Relaxed point defects in SiMnFe4Co6 (C2/m)

Each is one defect in a periodic cell, named by the atoms that it adds and removes. Nearby atoms may have rearranged, and its site needn't be the most stable one. Unless it was free, the lattice is the bulk crystal's, which may come from another functional.

Cu in place of one Mn atom (Co48CuFe32Mn7Si8, net moment 193.9 μB), relaxed in r2SCAN:
96
Lattice="6.0225 -5.6374 6.0152 6.0225 5.6374 6.0152 -16.0581 0 -0.0051" pbc="T T T"
Mn -12.044 0.002 -0.001
Si -8.027 -0.001 -0.002
Co -12.04 -1.424 2.025
Co -8.024 -1.396 2.026
Co -4.012 -1.422 2.025
Co 0.004 -1.399 2.026
Fe -10.028 -0.003 1.991
Fe -6.023 0.002 2.004
Fe -1.995 0.002 1.984
Fe 2.004 0.002 2.005
Co -12.043 1.425 2.022
Co -8.025 1.398 2.023
Co -4.008 1.424 2.024
Co 0.004 1.382 2.031
Fe -8.045 -2.817 4.032
Fe -4.021 -2.817 4.028
Fe 0.011 -2.817 4.011
Co -10.035 -1.379 3.981
Co -6.022 -1.421 3.988
Co -2.005 -1.395 3.989
Co 2.013 -1.422 3.99
Fe -12.035 0.001 4.007
Fe -8.035 0.001 4.028
Fe -4.007 0.001 4.008
Fe -0.002 0.006 4.021
Co -10.034 1.402 3.986
Co -6.018 1.425 3.987
Co -2.006 1.399 3.986
Co 2.01 1.427 3.987
Fe -8.019 2.82 4.005
Fe -4.014 2.82 4.022
Fe 0.007 2.82 4.001
Fe 4.005 2.82 4.022
Fe 4.035 -2.817 4.053
Mn 2.014 -5.635 6.013
Co -8.023 -4.244 6.012
Co -4.013 -4.226 6.013
Co 0.005 -4.226 6.014
Co 4.015 -4.244 6.015
Si -6.03 -2.817 6.013
Mn -2.004 -2.817 6.014
Si 2.021 -2.817 6.014
Cu 6.025 -2.817 6.016
Co -8.023 -1.391 6.012
Co -4.013 -1.408 6.013
Co 0.005 -1.408 6.014
Co 4.015 -1.391 6.015
Si -10.033 0.01 6.011
Mn -6.022 0.001 6.015
Si -2.004 0.004 6.014
Mn 2.014 0.001 6.013
Co -8.024 1.415 6.012
Co -4.011 1.411 6.013
Co 0.004 1.411 6.014
Co 4.016 1.415 6.015
Mn -10.033 2.82 6.011
Si -6.017 2.82 6.014
Mn -2.004 2.82 6.014
Si 2.009 2.82 6.013
Co -8.024 4.225 6.012
Co -4.012 4.229 6.013
Co 0.004 4.229 6.014
Co 4.016 4.225 6.015
Si -10.033 5.63 6.011
Fe -8.043 -2.817 7.974
Fe -4.018 -2.817 8.016
Fe 0.013 -2.817 7.999
Fe 4.037 -2.817 7.995
Co -6.021 -1.422 8.037
Co -2.003 -1.395 8.038
Co 2.014 -1.421 8.039
Co 6.027 -1.379 8.046
Fe -4.006 0.006 8.006
Fe -0.001 0.001 8.019
Fe 4.028 0.001 8
Fe 8.027 0.001 8.021
Co -6.018 1.427 8.04
Co -2.002 1.399 8.041
Co 2.01 1.425 8.04
Co 6.026 1.402 8.042
Fe -8.013 2.82 8.005
Fe -4.016 2.82 8.026
Fe 0.006 2.82 8.006
Fe 4.011 2.82 8.022
Co -4.012 -1.399 10.001
Co 0.004 -1.422 10.002
Co 4.016 -1.396 10.001
Co 8.032 -1.424 10.002
Fe -6.012 0.002 10.022
Fe -2.013 0.002 10.043
Fe 2.015 0.002 10.023
Fe 6.02 -0.003 10.036
Co -4.013 1.382 9.997
Co 0 1.424 10.003
Co 4.017 1.398 10.004
Co 8.035 1.425 10.006

Cu in place of one Fe atom (Co48CuFe31Mn8Si8, net moment 193 μB), relaxed in r2SCAN:
96
Lattice="6.0225 -5.6374 6.0152 6.0225 5.6374 6.0152 -16.0581 0 -0.0051" pbc="T T T"
Mn -12.046 0.001 0
Mn -4.01 0.002 0.002
Si 0.001 0.002 0.009
Co -12.039 -1.421 2.018
Co -8.026 -1.393 2.024
Co -4.012 -1.421 2.02
Co 0.005 -1.418 1.989
Fe -10.029 0.001 1.985
Fe -6.021 0.001 2.002
Fe -1.97 0.001 2.015
Fe 1.981 0.001 2.034
Co -12.039 1.424 2.018
Co -8.026 1.396 2.024
Co -4.011 1.424 2.02
Co 0.005 1.421 1.989
Fe -8.02 -2.818 4.007
Fe -4.011 -2.814 4.022
Fe 0.008 -2.77 4.012
Fe 4.009 -2.818 4.029
Co 2.052 -1.455 3.986
Co -10.033 -1.394 3.985
Co -6.019 -1.42 3.988
Co -2.037 -1.415 3.994
Fe -8.032 0.001 4.024
Fe -4 0.001 4.009
Cu 0.03 0.001 4.014
Fe 4.017 0.001 4.011
Co -10.033 1.397 3.985
Co -6.019 1.423 3.988
Co -2.037 1.418 3.994
Co 2.052 1.458 3.986
Fe -8.02 2.821 4.007
Fe -4.011 2.816 4.022
Fe 0.008 2.773 4.012
Fe 4.009 2.821 4.029
Si -2.002 -5.636 6.01
Co -8.024 -4.224 6.011
Co -4.012 -4.228 6.013
Co 0.002 -4.231 6.011
Co 4.014 -4.225 6.017
Si -6.017 -2.817 6.011
Mn -2.005 -2.819 6.014
Si 2.004 -2.815 6.011
Mn 6.022 -2.814 6.016
Co -8.026 -1.406 6.01
Co -4.012 -1.408 6.017
Co 4.014 -1.403 6.018
Mn -6.018 0.001 6.011
Si -1.985 0.002 5.998
Mn 1.982 0.001 5.989
Si 6.022 0.001 6.02
Co -8.026 1.409 6.01
Co -4.012 1.411 6.017
Co 4.014 1.406 6.017
Si -6.017 2.82 6.011
Mn -2.005 2.822 6.014
Si 2.004 2.818 6.011
Mn 6.022 2.817 6.016
Co -8.024 4.227 6.011
Co -4.012 4.231 6.013
Co 0.002 4.234 6.011
Co 4.014 4.228 6.016
Co -0.005 -1.434 6.051
Co -0.005 1.437 6.051
Fe -8.021 -2.817 7.999
Fe -4.018 -2.817 8.02
Fe 0.013 -2.816 7.998
Fe 4.015 -2.82 8.024
Co -6.017 -1.419 8.037
Co -2.006 -1.394 8.041
Co 2.013 -1.417 8.037
Co 6.025 -1.394 8.042
Fe -4.003 0.001 8
Fe -0.003 0.001 8.013
Fe 4.022 0.002 8
Fe 8.025 0.002 8.023
Co -6.017 1.422 8.037
Co -2.006 1.397 8.041
Co 2.013 1.42 8.037
Co 6.025 1.396 8.042
Fe -8.021 2.82 7.999
Fe -4.018 2.82 8.02
Fe 0.013 2.819 7.998
Fe 4.015 2.823 8.024
Co -4.009 -1.393 10.003
Co 0.003 -1.421 10.004
Co 4.021 -1.392 10.003
Co 8.028 -1.416 10.003
Fe -2.009 0.001 10.042
Fe 2.019 0.001 10.021
Fe 6.018 0.001 10.042
Fe 10.041 0.001 10.029
Co -4.009 1.396 10.003
Co 0.003 1.424 10.004
Co 4.021 1.395 10.003
Co 8.028 1.419 10.003

Cu in place of one Co atom (Co47CuFe32Mn8Si8, net moment 196.9 μB), relaxed in r2SCAN:
96
Lattice="6.0225 -5.6374 6.0152 6.0225 5.6374 6.0152 -16.0581 0 -0.0051" pbc="T T T"
Mn -12.039 0.002 -0.002
Si -8.026 0.002 0
Mn -4.015 0.002 0.002
Cu 0.006 1.371 1.949
Co -12.035 -1.425 2.024
Co -8.025 -1.395 2.025
Co -4.017 -1.425 2.027
Co 0.003 -1.383 2.027
Fe -14.031 -0.007 2.006
Fe -10.024 0.003 1.984
Fe -6.026 0.002 2.005
Fe -2.019 -0.005 1.991
Co -12.034 1.425 2.025
Co -8.025 1.398 2.025
Co -4.017 1.425 2.029
Fe -8.019 -2.817 4.007
Fe -4.019 -2.817 4.027
Fe 0.008 -2.815 4.01
Fe 4.009 -2.818 4.029
Co -10.033 -1.392 3.982
Co -6.02 -1.421 3.989
Co -2.006 -1.395 3.992
Co 2.01 -1.423 3.994
Fe -12.033 0.002 4.008
Fe -8.032 0.002 4.026
Fe -4.009 0.001 4.01
Fe -0.005 0.001 4.034
Co -10.033 1.398 3.987
Co -6.02 1.425 3.989
Co -2 1.399 3.982
Co 2.004 1.423 3.984
Fe -8.02 2.819 4.007
Fe -4.02 2.822 4.027
Fe 0.006 2.819 4.008
Fe 4.01 2.82 4.029
Co -8.021 -4.227 6.014
Co -4.01 -4.226 6.014
Co 0.003 -4.225 6.015
Co 4.013 -4.227 6.02
Mn -10.033 -2.801 5.996
Si -6.018 -2.817 6.015
Mn -2.004 -2.816 6.015
Si 2.011 -2.816 6.018
Co -8.024 -1.406 6.011
Co -4.011 -1.407 6.014
Co 0.004 -1.41 6.019
Co 4.016 -1.406 6.016
Mn -6.018 0.003 6.014
Si -2.002 0.001 6.014
Mn 2.009 0.003 6.017
Si 6.025 0.003 6.019
Co -8.025 1.412 6.014
Co -4.009 1.411 6.012
Co 0.002 1.412 6.02
Co 4.017 1.412 6.016
Si -6.016 2.819 6.013
Mn -2.002 2.821 6.014
Si 2.006 2.819 6.014
Mn 6.025 2.82 6.018
Co -8.022 4.227 6.011
Co -4.01 4.23 6.014
Co 0.002 4.231 6.017
Co 4.014 4.228 6.015
Fe -8.005 -2.81 8.002
Fe -4.015 -2.818 8.016
Fe 0.01 -2.817 8.003
Fe 4.001 -2.812 8.026
Co -6.013 -1.417 8.039
Co -2.003 -1.394 8.04
Co 2.007 -1.417 8.043
Co 6.026 -1.399 8.045
Fe -4.002 0.002 7.999
Fe -0.003 0.003 8.021
Fe 4.024 0.003 8.005
Fe 8.028 0.003 8.024
Co -6.017 1.425 8.039
Co -2.003 1.398 8.04
Co 2.012 1.425 8.042
Co 6.026 1.399 8.042
Fe -8.018 2.82 8.001
Fe -4.014 2.82 8.018
Fe 0.009 2.82 8.003
Fe 4.012 2.82 8.023
Co -4.011 -1.399 9.995
Co 0.003 -1.421 10.004
Co 4.016 -1.391 10.008
Co 8.032 -1.42 10.009
Fe -6.015 0.002 10.021
Fe -2.009 0.002 10.04
Fe 2.016 0.003 10.024
Fe 6.018 0.001 10.044
Co -4.011 1.397 10.002
Co 0.002 1.424 10.004
Co 4.018 1.399 10.005
Co 8.032 1.425 10.006
Si -4.011 -0.024 11.991

Cu in place of one Si atom (Co48CuFe32Mn8Si7, net moment 196.8 μB), relaxed in r2SCAN:
96
Lattice="6.0225 -5.6374 6.0152 6.0225 5.6374 6.0152 -16.0581 0 -0.0051" pbc="T T T"
Mn -12.036 0.001 -0.002
Si -8.026 0.001 -0.002
Cu 0.002 0.001 0.001
Co -12.036 -1.42 2.024
Co -8.025 -1.394 2.022
Co -4.016 -1.422 2.027
Fe -14.073 0.001 1.974
Fe -10.027 0.001 1.985
Fe -6.025 0.001 2.005
Fe -1.977 0.001 1.96
Co -12.036 1.423 2.024
Co -8.025 1.397 2.022
Co -4.016 1.425 2.027
Co 0.003 -1.42 2.071
Co 0.003 1.422 2.071
Fe -8.024 -2.822 4.008
Fe -4.017 -2.817 4.024
Fe 0.009 -2.818 4.012
Fe 4.013 -2.821 4.029
Co -10.033 -1.392 3.988
Co -6.02 -1.42 3.987
Co -2.01 -1.393 3.991
Co 2.014 -1.419 3.992
Fe -12.038 0.001 4
Fe -8.033 0.002 4.025
Fe -4.004 0.001 4.001
Fe -0.003 0.001 4.026
Co -10.033 1.395 3.988
Co -6.02 1.423 3.987
Co -2.01 1.396 3.991
Co 2.014 1.422 3.992
Fe -8.024 2.825 4.008
Fe -4.017 2.82 4.024
Fe 0.009 2.821 4.012
Fe 4.013 2.824 4.029
Mn 2.005 -5.636 6.014
Co -7.97 -4.193 6.011
Co -4.007 -4.228 6.009
Co -0.001 -4.228 6.018
Co 3.963 -4.193 6.016
Mn -10.033 -2.845 6.011
Si -6.012 -2.812 6.014
Mn -2.004 -2.815 6.014
Si 2.004 -2.812 6.013
Co -8.028 -1.404 6.011
Co -4.011 -1.407 6.009
Co 0.003 -1.407 6.018
Co 4.02 -1.404 6.016
Si -10.033 0.001 6.011
Mn -6.019 0.001 6.013
Si -2.004 0.001 6.014
Mn 2.011 0.001 6.015
Co -8.028 1.407 6.011
Co -4.011 1.41 6.01
Co 0.003 1.41 6.018
Co 4.02 1.407 6.016
Mn -10.033 2.848 6.011
Si -6.012 2.815 6.014
Mn -2.004 2.818 6.014
Si 2.004 2.815 6.013
Co -7.971 4.196 6.011
Co -4.007 4.231 6.009
Co -0.001 4.231 6.018
Co 3.963 4.196 6.016
Fe -8.021 -2.821 7.999
Fe -4.017 -2.818 8.015
Fe 0.009 -2.817 8.003
Fe 4.016 -2.822 8.019
Co -6.022 -1.419 8.035
Co -1.998 -1.393 8.036
Co 2.012 -1.42 8.04
Co 6.025 -1.392 8.039
Fe -4.004 0.001 8.001
Fe -0.004 0.001 8.026
Fe 4.026 0.002 8.002
Fe 8.03 0.001 8.027
Co -6.022 1.422 8.035
Co -1.998 1.396 8.036
Co 2.012 1.423 8.04
Co 6.025 1.395 8.039
Fe -8.021 2.824 7.999
Fe -4.017 2.821 8.015
Fe 0.009 2.82 8.003
Fe 4.016 2.825 8.019
Co -4.011 -1.419 9.956
Co 0.009 -1.422 10
Co 4.017 -1.394 10.005
Co 8.028 -1.42 10.004
Fe 2.017 0.001 10.022
Fe 6.019 0.001 10.042
Co -4.011 1.422 9.956
Co 0.009 1.425 10
Co 4.017 1.397 10.005
Co 8.028 1.423 10.004
Fe -2.031 0.001 10.067
Fe 10.066 0.001 10.053
